Relaxed crystal structures

Li2NbS3 (P-1), relaxed in r2SCAN:
{"group": "P-1", "cell": {"a": 6.174, "b": 6.175, "c": 6.456, "alpha": 81.76, "beta": 70.66, "gamma": 60.65}, "sites": [["Li", "1a", 0, 0, 0], ["Li", "1f", 0.5, 0, 0.5], ["Li", "2i", 0.135, 0.6857, 0.4989], ["Nb", "2i", 0.3592, 0.3607, 0.0015], ["S", "2i", 0.073, 0.3525, 0.7714], ["S", "2i", 0.2762, 0.9969, 0.2288], ["S", "2i", 0.4253, 0.6592, 0.7408]]}

TaNbS8 (Cc), relaxed in r2SCAN:
{"group": "Ia", "cell": {"a": 12.369, "b": 10.844, "c": 7.296, "beta": 96.8}, "sites": [["Nb", "4a", 0.116, 0.0008, 0], ["Ta", "4a", 0.882, -0.0007, 0.0004], ["S", "4a", 0.0169, 0.0616, 0.2666], ["S", "4a", -0.0002, 0.185, 0.0503], ["S", "4a", 0.9803, 0.9386, 0.7338], ["S", "4a", 0.9951, 0.8152, 0.9501], ["S", "4a", 0.276, 0.0958, 0.2317], ["S", "4a", 0.2556, 0.9071, 0.2336], ["S", "4a", 0.2232, 0.0942, 0.7657], ["S", "4a", 0.2438, 0.9054, 0.7697]]}

NbNS (Pmmn), relaxed in r2SCAN:
{"group": "Pmmn", "origin": 1, "cell": {"a": 3.929, "b": 3.317, "c": 8.27}, "sites": [["Nb", "2b", 0, 0.5, 0.1202], ["N", "2a", 0, 0, 0.9533], ["S", "2a", 0, 0, 0.3309]]}

Ta2NbN3S3 (Pmmn), relaxed in r2SCAN:
{"group": "Pmmn", "origin": 1, "cell": {"a": 11.792, "b": 3.311, "c": 8.302}, "sites": [["Nb", "2b", 0, 0.5, 0.1207], ["Ta", "4f", 0.1661, 0, 0.8806], ["N", "2a", 0, 0, 0.951], ["N", "4f", 0.3335, 0, 0.9544], ["S", "2a", 0, 0, 0.3296], ["S", "4f", 0.3333, 0, 0.3284]]}

Ta2NbN3S3 (P-1), relaxed in r2SCAN:
{"group": "P-1", "cell": {"a": 5.139, "b": 7.7, "c": 8.304, "alpha": 90, "beta": 90, "gamma": 99.39}, "sites": [["Nb", "2i", 0.918, 0.8346, 0.1226], ["Ta", "2i", 0.5829, 0.1671, 0.1182], ["Ta", "2i", 0.249, 0.4986, 0.1184], ["N", "2i", 0.7493, 0.0023, 0.9536], ["N", "2i", 0.4153, 0.3329, 0.9543], ["N", "2i", 0.0855, 0.6648, 0.9516], ["S", "2i", 0.7496, 0.0008, 0.3293], ["S", "2i", 0.4153, 0.3327, 0.3281], ["S", "2i", 0.085, 0.6665, 0.3289]]}

NbS2Cl2 (C2/m), relaxed in r2SCAN:
{"group": "C2/m", "cell": {"a": 6.317, "b": 11.14, "c": 7.007, "beta": 110.74}, "sites": [["Nb", "4g", 0, 0.1289, 0], ["S", "4i", 0.3407, 0, 0.135], ["S", "4i", 0.148, 0, 0.3099], ["Cl", "8j", 0.2767, 0.2927, 0.2196]]}
